Relaxed structures from a DFT study of In on Mo's site at the coherent twin boundary on (112) in Mo (Im-3m)

They can include metastable forms and reference structures, such as a clean host or a free molecule. Learned potentials proposed many of the starting structures, and made any amorphous part.

A guest at one site (InMo167), relaxed in r2SCAN with the slip held:
168
Lattice="0 -8.9119 0 8.1861 4.4559 0 0 0 36.1514" pbc="T T T"
Mo 0.904 -6.684 1.222
Mo 3.637 -6.684 1.222
Mo 0.906 -2.228 1.222
Mo 3.633 -2.228 1.222
Mo 6.361 -2.228 1.22
Mo 6.36 2.228 1.225
Mo 2.726 -4.457 2.505
Mo 5.457 -4.453 2.504
Mo 2.726 0.001 2.505
Mo 5.457 -0.003 2.504
Mo 8.183 0.001 2.508
Mo 8.183 4.455 2.508
Mo 1.824 -6.684 3.788
Mo 1.822 -2.228 3.8
Mo 4.548 -2.228 3.8
Mo 7.276 -2.228 3.788
Mo 4.545 2.228 3.809
Mo 7.276 2.228 3.792
Mo 3.653 -4.465 5.067
Mo 6.374 -4.46 5.079
Mo 0.918 -4.447 5.065
Mo 0.918 -0.009 5.065
Mo 3.653 0.009 5.067
Mo 6.374 0.004 5.079
Mo 8.174 -2.228 6.304
Mo 2.714 -6.684 6.367
Mo 2.726 -2.228 6.362
Mo 5.439 -2.228 6.363
Mo 5.469 2.228 6.368
Mo 8.172 2.228 6.365
Mo 4.557 -4.464 7.619
Mo 1.849 -4.413 7.599
Mo 7.284 -4.443 7.634
Mo 1.849 -0.043 7.599
Mo 4.557 0.008 7.619
Mo 7.284 -0.013 7.634
In 0.84 -6.684 8.986
Mo 3.707 -6.684 8.986
Mo 0.903 -2.228 8.986
Mo 3.629 -2.228 8.986
Mo 6.221 -2.228 8.986
Mo 6.389 2.228 8.986
Mo 7.284 -4.443 10.338
Mo 7.284 -0.013 10.338
Mo 4.557 -4.464 10.353
Mo 1.849 -4.413 10.373
Mo 1.849 -0.043 10.373
Mo 4.557 0.008 10.353
Mo 2.714 -6.684 11.605
Mo 2.726 -2.228 11.61
Mo 5.439 -2.228 11.609
Mo 5.469 2.228 11.604
Mo 8.172 2.228 11.607
Mo 8.174 -2.228 11.668
Mo 3.653 -4.465 12.905
Mo 6.374 -4.46 12.893
Mo 0.918 -4.447 12.907
Mo 0.918 -0.009 12.907
Mo 3.653 0.009 12.905
Mo 6.374 0.004 12.893
Mo 1.824 -6.684 14.184
Mo 1.822 -2.228 14.172
Mo 4.548 -2.228 14.172
Mo 7.276 -2.228 14.184
Mo 4.545 2.228 14.163
Mo 7.276 2.228 14.18
Mo 2.726 -4.457 15.467
Mo 5.457 -4.453 15.468
Mo 2.726 0.001 15.467
Mo 5.457 -0.003 15.468
Mo 8.183 0.001 15.464
Mo 8.183 4.455 15.464
Mo 3.633 -2.228 16.75
Mo 6.36 2.228 16.747
Mo 0.904 -6.684 16.75
Mo 3.637 -6.684 16.75
Mo 0.906 -2.228 16.75
Mo 6.361 -2.228 16.752
Mo 1.816 -4.456 18.033
Mo 4.543 -4.456 18.036
Mo 7.273 -4.457 18.036
Mo 1.816 0 18.033
Mo 4.543 0.001 18.036
Mo 7.273 0.001 18.036
Mo 2.726 -6.684 19.317
Mo 2.726 -2.228 19.318
Mo 5.455 -2.228 19.316
Mo 8.184 -2.228 19.317
Mo 5.454 2.228 19.319
Mo 8.183 2.228 19.316
Mo 0.909 -4.456 20.603
Mo 3.638 -4.455 20.602
Mo 6.366 -4.456 20.603
Mo 0.909 0 20.603
Mo 3.638 -0.001 20.602
Mo 6.366 0 20.603
Mo 1.814 -6.684 21.891
Mo 1.813 -2.228 21.891
Mo 4.542 -2.228 21.891
Mo 7.271 -2.228 21.891
Mo 4.542 2.228 21.891
Mo 7.271 2.228 21.891
Mo 2.72 -4.457 23.17
Mo 5.449 -4.456 23.169
Mo 8.178 -4.456 23.169
Mo 2.72 0.001 23.17
Mo 5.449 0 23.169
Mo 8.178 0 23.169
Mo 0.918 -6.684 24.456
Mo 3.647 -6.684 24.456
Mo 0.919 -2.228 24.454
Mo 3.647 -2.228 24.455
Mo 6.376 -2.228 24.455
Mo 6.376 2.228 24.455
Mo 1.82 -4.456 25.707
Mo 4.549 -4.456 25.707
Mo 7.277 -4.456 25.707
Mo 1.82 0 25.707
Mo 4.549 0 25.707
Mo 7.277 0 25.707
Mo 0.023 -6.684 27.062
Mo 2.753 -6.684 27.062
Mo 0.023 -2.228 27.062
Mo 2.752 -2.228 27.062
Mo 5.481 -2.228 27.062
Mo 5.481 2.228 27.062
Mo 1.82 -4.456 28.416
Mo 4.549 -4.456 28.416
Mo 7.277 -4.456 28.416
Mo 1.82 0 28.416
Mo 4.549 0 28.416
Mo 7.277 0 28.416
Mo 0.918 -6.684 29.668
Mo 3.647 -6.684 29.667
Mo 0.919 -2.228 29.669
Mo 3.647 -2.228 29.668
Mo 6.376 -2.228 29.668
Mo 6.376 2.228 29.669
Mo 2.72 -4.457 30.954
Mo 5.449 -4.456 30.954
Mo 8.178 -4.456 30.954
Mo 2.72 0.001 30.954
Mo 5.449 0 30.954
Mo 8.178 0 30.954
Mo 1.814 -6.684 32.232
Mo 1.813 -2.228 32.232
Mo 4.542 -2.228 32.232
Mo 7.271 -2.228 32.232
Mo 4.542 2.228 32.233
Mo 7.271 2.228 32.232
Mo 0.909 -4.456 33.521
Mo 3.638 -4.455 33.521
Mo 6.366 -4.456 33.52
Mo 0.909 0 33.521
Mo 3.638 -0.001 33.521
Mo 6.366 0 33.52
Mo 2.726 -6.684 34.806
Mo 2.726 -2.228 34.805
Mo 5.455 -2.228 34.808
Mo 8.184 -2.228 34.806
Mo 5.454 2.228 34.805
Mo 8.183 2.228 34.807
Mo 1.816 -4.456 36.09
Mo 4.543 -4.456 36.088
Mo 7.273 -4.457 36.088
Mo 1.816 0 36.09
Mo 4.543 0.001 36.088
Mo 7.273 0.001 36.088

A guest at one site (InMo167), relaxed in r2SCAN with the slip held:
168
Lattice="0 -8.9119 0 8.1861 4.4559 0 0 0 36.1514" pbc="T T T"
Mo 0.904 -6.683 1.223
Mo 3.634 -6.687 1.221
Mo 0.904 -2.228 1.223
Mo 3.634 -2.225 1.221
Mo 6.367 -2.23 1.22
Mo 6.367 2.23 1.22
Mo 2.728 -4.456 2.51
Mo 5.456 -4.456 2.51
Mo 0 0 2.504
Mo 2.729 0 2.496
Mo 5.446 0 2.522
Mo 8.18 0 2.503
Mo 1.826 -6.671 3.789
Mo 1.826 -2.24 3.789
Mo 4.564 -2.217 3.791
Mo 7.278 -2.221 3.796
Mo 4.564 2.217 3.791
Mo 7.278 2.221 3.796
Mo 0.897 0 5.018
Mo 0.912 -4.456 5.075
Mo 3.664 -4.456 5.067
Mo 6.367 -4.456 5.079
Mo 3.634 0 5.105
Mo 6.411 0 5.084
Mo 2.763 -6.627 6.334
Mo 2.763 -2.285 6.334
Mo 0.013 -6.713 6.39
Mo 0.013 -2.199 6.39
Mo 5.47 -2.227 6.363
Mo 5.47 2.227 6.363
Mo 1.842 -4.456 7.61
Mo 4.576 -4.456 7.637
Mo 7.214 -4.456 7.641
Mo 4.678 0 7.62
Mo 7.319 0 7.627
In 1.868 0 7.652
Mo 3.631 -6.694 8.98
Mo 0.866 -6.631 9.033
Mo 0.866 -2.281 9.033
Mo 3.631 -2.218 8.98
Mo 6.352 -2.223 9.011
Mo 6.352 2.223 9.011
Mo 1.803 -4.456 10.343
Mo 4.531 -4.456 10.337
Mo 7.269 -4.456 10.371
Mo 1.804 0 10.396
Mo 4.541 0 10.354
Mo 7.258 0 10.358
Mo 2.719 -6.683 11.617
Mo 2.719 -2.229 11.617
Mo 5.441 -2.228 11.611
Mo 8.165 -2.221 11.611
Mo 5.441 2.228 11.611
Mo 8.165 2.221 11.611
Mo 0.91 -4.456 12.893
Mo 3.633 -4.456 12.882
Mo 6.362 -4.456 12.895
Mo 0.909 0 12.894
Mo 3.638 0 12.896
Mo 6.362 0 12.901
Mo 1.818 -6.683 14.175
Mo 1.818 -2.229 14.175
Mo 4.547 -2.228 14.177
Mo 7.276 -2.23 14.173
Mo 4.547 2.228 14.177
Mo 7.276 2.23 14.173
Mo 2.724 -4.456 15.462
Mo 5.45 -4.456 15.461
Mo 8.181 -4.456 15.468
Mo 2.721 0 15.463
Mo 5.453 0 15.462
Mo 8.181 0 15.464
Mo 0.907 -6.684 16.75
Mo 3.636 -6.685 16.748
Mo 0.907 -2.228 16.75
Mo 3.636 -2.227 16.748
Mo 6.365 -2.227 16.751
Mo 6.365 2.227 16.751
Mo 1.821 -4.456 18.032
Mo 4.549 -4.456 18.032
Mo 7.277 -4.456 18.03
Mo 1.822 0 18.033
Mo 4.548 0 18.032
Mo 7.276 0 18.031
Mo 0.005 -6.684 19.315
Mo 2.733 -6.684 19.315
Mo 0.005 -2.228 19.315
Mo 2.733 -2.228 19.315
Mo 5.461 -2.229 19.314
Mo 5.461 2.229 19.314
Mo 0.916 -4.456 20.6
Mo 3.645 -4.456 20.6
Mo 6.374 -4.456 20.601
Mo 0.916 0 20.6
Mo 3.646 0 20.6
Mo 6.374 0 20.6
Mo 1.822 -6.684 21.889
Mo 1.822 -2.228 21.889
Mo 4.55 -2.228 21.889
Mo 7.279 -2.228 21.889
Mo 4.55 2.228 21.889
Mo 7.279 2.228 21.889
Mo 0 -4.456 23.167
Mo 2.728 -4.456 23.167
Mo 5.457 -4.456 23.166
Mo 0 0 23.167
Mo 2.728 0 23.167
Mo 5.458 0 23.167
Mo 0.926 -6.684 24.452
Mo 3.656 -6.684 24.452
Mo 0.926 -2.228 24.452
Mo 3.656 -2.228 24.452
Mo 6.384 -2.228 24.453
Mo 6.384 2.228 24.453
Mo 1.83 -4.456 25.705
Mo 4.557 -4.456 25.705
Mo 7.285 -4.456 25.704
Mo 1.829 0 25.706
Mo 4.557 0 25.705
Mo 7.286 0 25.706
Mo 0.022 -6.684 27.058
Mo 2.749 -6.684 27.059
Mo 0.022 -2.228 27.058
Mo 2.749 -2.228 27.059
Mo 5.48 -2.228 27.06
Mo 5.48 2.228 27.06
Mo 1.809 -4.456 28.414
Mo 4.538 -4.456 28.415
Mo 7.266 -4.456 28.413
Mo 1.808 0 28.416
Mo 4.54 0 28.413
Mo 7.266 0 28.416
Mo 0.909 -6.684 29.667
Mo 3.638 -6.684 29.666
Mo 0.909 -2.228 29.667
Mo 3.638 -2.227 29.666
Mo 6.366 -2.229 29.666
Mo 6.366 2.229 29.666
Mo 2.711 -4.456 30.953
Mo 5.439 -4.456 30.952
Mo 8.168 -4.456 30.955
Mo 2.712 0 30.952
Mo 5.438 0 30.953
Mo 8.169 0 30.953
Mo 1.806 -6.683 32.229
Mo 1.806 -2.228 32.229
Mo 4.535 -2.229 32.232
Mo 7.262 -2.228 32.23
Mo 4.535 2.229 32.232
Mo 7.262 2.228 32.23
Mo 0.9 -4.456 33.521
Mo 3.629 -4.456 33.518
Mo 6.36 -4.456 33.521
Mo 0.902 0 33.517
Mo 3.628 0 33.52
Mo 6.359 0 33.519
Mo 2.721 -6.685 34.806
Mo 2.721 -2.227 34.806
Mo 5.448 -2.227 34.802
Mo 8.179 -2.227 34.803
Mo 5.448 2.227 34.802
Mo 8.179 2.227 34.803
Mo 1.813 -4.456 36.088
Mo 4.54 -4.456 36.089
Mo 7.267 -4.456 36.085
Mo 1.813 0 36.093
Mo 4.544 0 36.089
Mo 7.265 0 36.092

A guest at one site (InMo167), relaxed in r2SCAN with the slip held:
168
Lattice="0 -8.9119 0 8.1861 4.4559 0 0 0 36.1514" pbc="T T T"
Mo 0.914 -6.684 1.21
Mo 3.632 -6.684 1.233
Mo 0.912 -2.228 1.227
Mo 3.639 -2.228 1.227
Mo 6.369 -2.228 1.223
Mo 6.367 2.228 1.221
Mo 2.737 -4.465 2.5
Mo 5.451 -4.463 2.506
Mo 0.001 -4.444 2.5
Mo 0.001 -0.012 2.5
Mo 2.737 0.01 2.5
Mo 5.451 0.007 2.506
Mo 7.257 -2.228 3.729
Mo 1.81 -6.684 3.814
Mo 1.828 -2.228 3.796
Mo 4.533 -2.228 3.8
Mo 4.574 2.228 3.806
Mo 7.26 2.228 3.796
Mo 0.934 -4.395 5.044
Mo 0.934 -0.061 5.044
Mo 3.645 -4.455 5.074
Mo 6.378 -4.436 5.1
Mo 3.645 -0.001 5.074
Mo 6.378 -0.02 5.1
Mo 2.788 -6.684 6.355
Mo 2.705 -2.228 6.385
Mo 5.364 -2.228 6.378
In 8.175 -2.228 6.393
Mo 5.436 2.228 6.372
Mo 8.164 2.228 6.371
Mo 1.792 -4.473 7.615
Mo 4.526 -4.459 7.644
Mo 1.792 0.017 7.615
Mo 4.526 0.003 7.644
Mo 7.224 -4.519 7.681
Mo 7.224 0.063 7.681
Mo 0.936 -6.684 9.05
Mo 3.632 -6.684 8.999
Mo 0.909 -2.228 9.001
Mo 3.605 -2.228 8.993
Mo 6.344 -2.228 8.987
Mo 6.345 2.228 8.996
Mo 1.839 -4.456 10.351
Mo 4.562 -4.457 10.353
Mo 7.297 -4.455 10.368
Mo 1.839 0 10.351
Mo 4.562 0.001 10.353
Mo 7.297 -0.001 10.368
Mo 0.002 -6.684 11.613
Mo 2.733 -6.684 11.614
Mo 2.727 -2.228 11.608
Mo 5.463 -2.228 11.594
Mo 5.458 2.228 11.613
Mo 8.185 2.228 11.599
Mo 0.928 -4.456 12.896
Mo 3.656 -4.453 12.892
Mo 6.384 -4.455 12.893
Mo 0.928 0 12.896
Mo 3.656 -0.003 12.892
Mo 6.384 -0.001 12.893
Mo 1.827 -6.684 14.172
Mo 1.826 -2.228 14.171
Mo 4.556 -2.228 14.173
Mo 7.284 -2.228 14.17
Mo 4.556 2.228 14.175
Mo 7.285 2.228 14.172
Mo 0 -4.456 15.464
Mo 2.73 -4.455 15.462
Mo 5.457 -4.456 15.462
Mo 0 0 15.464
Mo 2.73 0 15.462
Mo 5.457 0 15.462
Mo 0.908 -6.684 16.746
Mo 3.637 -6.684 16.746
Mo 0.908 -2.228 16.747
Mo 3.637 -2.228 16.745
Mo 6.366 -2.228 16.747
Mo 6.365 2.228 16.747
Mo 1.817 -4.455 18.03
Mo 4.547 -4.456 18.03
Mo 7.275 -4.455 18.03
Mo 1.817 -0.001 18.03
Mo 4.547 0 18.03
Mo 7.275 -0.001 18.03
Mo 2.726 -6.684 19.314
Mo 2.726 -2.228 19.313
Mo 5.454 -2.228 19.313
Mo 8.183 -2.228 19.313
Mo 5.454 2.228 19.313
Mo 8.183 2.228 19.313
Mo 0.906 -4.456 20.598
Mo 3.635 -4.456 20.599
Mo 6.364 -4.456 20.599
Mo 0.906 0 20.598
Mo 3.635 0 20.599
Mo 6.364 0 20.599
Mo 1.809 -6.684 21.888
Mo 1.809 -2.228 21.888
Mo 4.538 -2.228 21.888
Mo 7.266 -2.228 21.888
Mo 4.538 2.228 21.888
Mo 7.266 2.228 21.888
Mo 2.713 -4.456 23.166
Mo 5.442 -4.456 23.166
Mo 8.171 -4.456 23.166
Mo 2.713 0 23.166
Mo 5.442 0 23.166
Mo 8.171 0 23.166
Mo 0.91 -6.684 24.452
Mo 3.638 -6.684 24.451
Mo 0.91 -2.228 24.451
Mo 3.638 -2.228 24.451
Mo 6.367 -2.228 24.452
Mo 6.367 2.228 24.452
Mo 1.808 -4.456 25.704
Mo 4.537 -4.456 25.704
Mo 7.266 -4.457 25.704
Mo 1.808 0 25.704
Mo 4.537 0 25.704
Mo 7.266 0.001 25.704
Mo 0.009 -6.684 27.059
Mo 2.739 -6.684 27.059
Mo 0.01 -2.228 27.059
Mo 2.738 -2.228 27.058
Mo 5.467 -2.228 27.059
Mo 5.468 2.228 27.06
Mo 1.821 -4.457 28.411
Mo 4.552 -4.455 28.414
Mo 7.279 -4.455 28.414
Mo 1.821 0.001 28.411
Mo 4.552 -0.001 28.414
Mo 7.279 -0.001 28.414
Mo 0.924 -6.684 29.668
Mo 3.652 -6.684 29.668
Mo 0.923 -2.228 29.667
Mo 3.65 -2.228 29.667
Mo 6.38 -2.228 29.669
Mo 6.38 2.228 29.667
Mo 0 -4.455 30.951
Mo 2.729 -4.455 30.954
Mo 5.456 -4.456 30.953
Mo 0 -0.001 30.951
Mo 2.729 -0.001 30.954
Mo 5.456 0 30.953
Mo 1.821 -6.684 32.231
Mo 1.821 -2.228 32.231
Mo 4.553 -2.228 32.234
Mo 7.28 -2.228 32.228
Mo 4.551 2.228 32.231
Mo 7.279 2.228 32.232
Mo 0.918 -4.457 33.52
Mo 3.645 -4.456 33.517
Mo 6.377 -4.457 33.517
Mo 0.918 0.001 33.52
Mo 3.645 0 33.517
Mo 6.377 0.001 33.517
Mo 0.005 -6.684 34.81
Mo 2.738 -6.684 34.807
Mo 0.008 -2.228 34.807
Mo 2.735 -2.228 34.805
Mo 5.462 -2.228 34.802
Mo 5.461 2.228 34.808
Mo 1.826 -4.458 36.089
Mo 4.558 -4.454 36.087
Mo 7.281 -4.455 36.091
Mo 1.826 0.003 36.089
Mo 4.558 -0.002 36.087
Mo 7.281 -0.001 36.091

A guest at one site (InMo167), relaxed in r2SCAN with the slip held:
168
Lattice="0 -8.9119 0 8.1861 4.4559 0 0 0 36.1514" pbc="T T T"
In 0.911 -6.684 1.237
Mo 3.716 -6.684 1.229
Mo 0.911 -2.228 1.235
Mo 3.642 -2.228 1.241
Mo 6.292 -2.228 1.237
Mo 6.363 2.228 1.225
Mo 2.722 -4.475 2.516
Mo 5.453 -4.458 2.533
Mo 2.722 0.019 2.516
Mo 5.453 0.002 2.533
Mo 8.159 0.067 2.556
Mo 8.159 4.389 2.556
Mo 1.841 -2.228 3.824
Mo 4.53 -2.228 3.814
Mo 7.297 -2.228 3.803
Mo 4.571 2.228 3.825
Mo 7.275 2.228 3.823
Mo 1.846 -6.684 3.886
Mo 0.918 -4.446 5.108
Mo 3.653 -4.449 5.103
Mo 6.37 -4.446 5.107
Mo 0.918 -0.01 5.108
Mo 3.653 -0.007 5.103
Mo 6.37 -0.01 5.107
Mo 2.724 -6.684 6.391
Mo 2.726 -2.228 6.388
Mo 5.462 -2.228 6.375
Mo 8.176 -2.228 6.398
Mo 5.454 2.228 6.381
Mo 8.18 2.228 6.382
Mo 1.824 -4.456 7.638
Mo 4.548 -4.456 7.64
Mo 7.278 -4.454 7.642
Mo 1.824 0 7.638
Mo 4.548 0 7.64
Mo 7.278 -0.002 7.642
Mo 0.9 -6.684 8.995
Mo 3.631 -6.684 8.997
Mo 0.899 -2.228 8.997
Mo 3.629 -2.228 8.992
Mo 6.355 -2.228 8.994
Mo 6.358 2.228 8.999
Mo 1.824 -4.454 10.352
Mo 4.555 -4.456 10.355
Mo 7.282 -4.456 10.352
Mo 1.824 -0.002 10.352
Mo 4.555 0 10.355
Mo 7.282 0 10.352
Mo 2.722 -6.684 11.602
Mo 2.724 -2.228 11.603
Mo 5.451 -2.228 11.603
Mo 8.18 -2.228 11.604
Mo 5.452 2.228 11.603
Mo 8.181 2.228 11.604
Mo 0.92 -4.455 12.889
Mo 3.649 -4.456 12.889
Mo 6.378 -4.456 12.891
Mo 0.92 -0.001 12.889
Mo 3.649 0 12.889
Mo 6.378 0 12.891
Mo 1.825 -6.684 14.167
Mo 1.824 -2.228 14.167
Mo 4.553 -2.228 14.167
Mo 7.282 -2.228 14.167
Mo 4.553 2.228 14.167
Mo 7.282 2.228 14.167
Mo 0 -4.456 15.457
Mo 2.728 -4.456 15.457
Mo 5.456 -4.456 15.457
Mo 0 0 15.457
Mo 2.728 0 15.457
Mo 5.456 0 15.457
Mo 0.909 -6.684 16.742
Mo 3.638 -6.684 16.742
Mo 0.909 -2.228 16.742
Mo 3.637 -2.228 16.742
Mo 6.366 -2.228 16.742
Mo 6.367 2.228 16.742
Mo 1.819 -4.456 18.025
Mo 4.548 -4.456 18.025
Mo 7.277 -4.456 18.025
Mo 1.819 0 18.025
Mo 4.548 0 18.025
Mo 7.277 0 18.025
Mo 0 -6.684 19.308
Mo 2.729 -6.684 19.308
Mo 0.001 -2.228 19.308
Mo 2.729 -2.228 19.308
Mo 5.458 -2.228 19.308
Mo 5.458 2.228 19.308
Mo 0.91 -4.456 20.593
Mo 3.639 -4.456 20.593
Mo 6.368 -4.456 20.593
Mo 0.91 0 20.593
Mo 3.639 0 20.593
Mo 6.368 0 20.593
Mo 1.814 -6.684 21.883
Mo 1.814 -2.228 21.883
Mo 4.542 -2.228 21.883
Mo 7.271 -2.228 21.882
Mo 4.543 2.228 21.883
Mo 7.271 2.228 21.883
Mo 2.718 -4.456 23.161
Mo 5.447 -4.456 23.16
Mo 8.176 -4.456 23.16
Mo 2.718 0 23.161
Mo 5.447 0 23.16
Mo 8.176 0 23.16
Mo 0.914 -6.684 24.447
Mo 3.643 -6.684 24.446
Mo 0.914 -2.228 24.447
Mo 3.643 -2.228 24.446
Mo 6.372 -2.228 24.446
Mo 6.372 2.228 24.447
Mo 1.814 -4.455 25.699
Mo 4.543 -4.456 25.698
Mo 7.27 -4.456 25.699
Mo 1.814 -0.001 25.699
Mo 4.543 0 25.698
Mo 7.27 0 25.699
Mo 0.01 -6.684 27.053
Mo 2.736 -6.684 27.053
Mo 0.01 -2.228 27.056
Mo 2.739 -2.228 27.054
Mo 5.468 -2.228 27.055
Mo 5.466 2.228 27.053
Mo 1.814 -4.457 28.409
Mo 4.542 -4.457 28.404
Mo 7.272 -4.457 28.407
Mo 1.814 0.001 28.409
Mo 4.542 0.001 28.404
Mo 7.272 0.001 28.407
Mo 0.912 -6.684 29.665
Mo 3.646 -6.684 29.663
Mo 0.916 -2.228 29.663
Mo 3.643 -2.228 29.661
Mo 6.369 -2.228 29.659
Mo 6.369 2.228 29.666
Mo 2.721 -4.459 30.947
Mo 5.452 -4.454 30.947
Mo 2.721 0.003 30.947
Mo 5.452 -0.002 30.947
Mo 8.176 -4.456 30.95
Mo 8.176 0 30.95
Mo 1.817 -6.684 32.216
Mo 1.815 -2.228 32.232
Mo 4.54 -2.228 32.233
Mo 7.27 -2.228 32.226
Mo 4.533 2.228 32.238
Mo 7.269 2.228 32.226
Mo 3.647 -4.465 33.51
Mo 6.361 -4.464 33.513
Mo 0.911 -4.445 33.509
Mo 0.911 -0.011 33.509
Mo 3.647 0.01 33.51
Mo 6.361 0.008 33.513
Mo 8.164 -2.228 34.737
Mo 2.714 -6.684 34.824
Mo 2.735 -2.228 34.805
Mo 5.44 -2.228 34.802
Mo 5.481 2.228 34.811
Mo 8.17 2.228 34.801
Mo 4.553 -4.455 36.086
Mo 1.845 -4.392 36.061
Mo 7.286 -4.436 36.105
Mo 1.845 -0.064 36.061
Mo 4.553 -0.001 36.086
Mo 7.286 -0.02 36.105

A guest at one site (InMo167), relaxed in r2SCAN with the slip held:
168
Lattice="0 -8.9119 0 8.1861 4.4559 0 0 0 36.1514" pbc="T T T"
Mo 3.629 -6.703 1.228
Mo 3.629 -2.208 1.228
Mo 6.362 -2.226 1.245
Mo 6.362 2.226 1.245
Mo 0.883 -6.619 1.273
Mo 0.883 -2.293 1.273
Mo 2.744 -4.456 2.534
Mo 5.433 -4.456 2.524
Mo 0.014 0 2.513
Mo 5.472 0 2.532
Mo 8.179 0 2.532
Mo 2.747 0 2.597
Mo 1.822 -6.674 3.83
Mo 1.822 -2.238 3.83
Mo 4.559 -2.235 3.824
Mo 7.272 -2.236 3.828
Mo 4.559 2.235 3.824
Mo 7.272 2.236 3.828
Mo 0.917 -4.456 5.095
Mo 3.648 -4.456 5.1
Mo 6.385 -4.456 5.089
Mo 0.914 0 5.109
Mo 3.652 0 5.1
Mo 6.377 0 5.095
Mo 2.721 -6.684 6.384
Mo 2.721 -2.228 6.384
Mo 5.446 -2.228 6.388
Mo 8.177 -2.231 6.388
Mo 5.446 2.228 6.388
Mo 8.177 2.231 6.388
Mo 1.822 -4.456 7.64
Mo 4.556 -4.456 7.636
Mo 7.277 -4.456 7.639
Mo 1.827 0 7.632
Mo 4.551 0 7.646
Mo 7.278 0 7.641
Mo 0.9 -6.685 8.995
Mo 3.628 -6.682 8.998
Mo 0.9 -2.227 8.995
Mo 3.628 -2.229 8.998
Mo 6.358 -2.227 8.998
Mo 6.358 2.227 8.998
Mo 4.554 -4.456 10.349
Mo 1.826 0 10.349
Mo 1.827 -4.456 10.352
Mo 7.282 -4.456 10.352
Mo 4.557 0 10.351
Mo 7.286 0 10.352
Mo 2.725 -6.685 11.602
Mo 2.725 -2.227 11.602
Mo 5.454 -2.228 11.604
Mo 8.182 -2.228 11.603
Mo 5.454 2.228 11.604
Mo 8.182 2.228 11.603
Mo 0.922 -4.456 12.89
Mo 3.65 -4.456 12.889
Mo 6.378 -4.456 12.888
Mo 0.921 0 12.888
Mo 3.649 0 12.889
Mo 6.378 0 12.89
Mo 1.825 -6.684 14.166
Mo 1.825 -2.228 14.166
Mo 4.554 -2.228 14.166
Mo 7.283 -2.228 14.167
Mo 4.554 2.228 14.166
Mo 7.283 2.228 14.167
Mo 0 -4.456 15.456
Mo 2.728 -4.456 15.456
Mo 5.457 -4.456 15.456
Mo 0 0 15.456
Mo 2.728 0 15.456
Mo 5.457 0 15.456
Mo 0.909 -6.684 16.741
Mo 3.638 -6.684 16.741
Mo 0.909 -2.228 16.741
Mo 3.638 -2.228 16.741
Mo 6.367 -2.228 16.741
Mo 6.367 2.228 16.741
Mo 1.819 -4.456 18.024
Mo 4.548 -4.456 18.024
Mo 7.276 -4.456 18.024
Mo 1.819 0 18.024
Mo 4.548 0 18.024
Mo 7.277 0 18.024
Mo 0 -6.684 19.307
Mo 2.729 -6.684 19.307
Mo 0 -2.228 19.307
Mo 2.729 -2.228 19.307
Mo 5.458 -2.228 19.307
Mo 5.458 2.228 19.307
Mo 0.91 -4.456 20.592
Mo 3.639 -4.456 20.592
Mo 6.367 -4.456 20.592
Mo 0.91 0 20.592
Mo 3.639 0 20.592
Mo 6.368 0 20.592
Mo 1.813 -6.684 21.881
Mo 1.813 -2.228 21.881
Mo 4.542 -2.228 21.881
Mo 7.271 -2.228 21.881
Mo 4.542 2.228 21.881
Mo 7.271 2.228 21.881
Mo 2.717 -4.456 23.158
Mo 5.446 -4.456 23.158
Mo 8.175 -4.456 23.159
Mo 2.717 0 23.159
Mo 5.446 0 23.159
Mo 8.175 0 23.159
Mo 0.913 -6.685 24.446
Mo 3.642 -6.684 24.445
Mo 0.913 -2.227 24.446
Mo 3.642 -2.228 24.445
Mo 6.371 -2.228 24.444
Mo 6.371 2.228 24.444
Mo 1.811 -4.456 25.696
Mo 4.538 -4.456 25.696
Mo 7.268 -4.456 25.696
Mo 1.812 0 25.698
Mo 4.542 0 25.696
Mo 7.271 0 25.699
Mo 0.01 -6.682 27.049
Mo 0.01 -2.229 27.049
Mo 5.466 -2.229 27.049
Mo 5.466 2.229 27.049
Mo 2.739 -6.685 27.052
Mo 2.739 -2.227 27.052
Mo 1.816 -4.456 28.408
Mo 4.546 -4.456 28.406
Mo 7.273 -4.456 28.402
Mo 1.811 0 28.415
Mo 4.547 0 28.409
Mo 7.268 0 28.411
Mo 0.917 -6.684 29.663
Mo 3.647 -6.686 29.659
Mo 0.917 -2.228 29.663
Mo 3.647 -2.225 29.659
Mo 6.378 -2.228 29.659
Mo 6.378 2.228 29.659
Mo 8.173 -4.456 30.948
Mo 2.724 0 30.939
Mo 8.176 0 30.947
Mo 2.721 -4.456 30.953
Mo 5.447 -4.456 30.953
Mo 5.439 0 30.958
Mo 1.816 -6.674 32.218
Mo 1.816 -2.238 32.218
Mo 4.552 -2.22 32.22
Mo 7.265 -2.221 32.224
Mo 4.552 2.22 32.22
Mo 7.265 2.221 32.224
Mo 0.894 -4.456 33.514
Mo 3.645 -4.456 33.516
Mo 6.352 -4.456 33.515
Mo 0.891 0 33.451
Mo 3.625 0 33.535
Mo 6.392 0 33.524
Mo 0.009 -6.703 34.819
Mo 2.756 -6.619 34.775
Mo 2.756 -2.293 34.775
Mo 0.009 -2.208 34.819
Mo 5.462 -2.23 34.803
Mo 5.462 2.23 34.803
Mo 1.819 -4.456 36.1
Mo 4.551 -4.456 36.107
Mo 7.202 -4.456 36.104
In 1.819 0 36.1
Mo 4.623 0 36.095
Mo 7.274 0 36.092
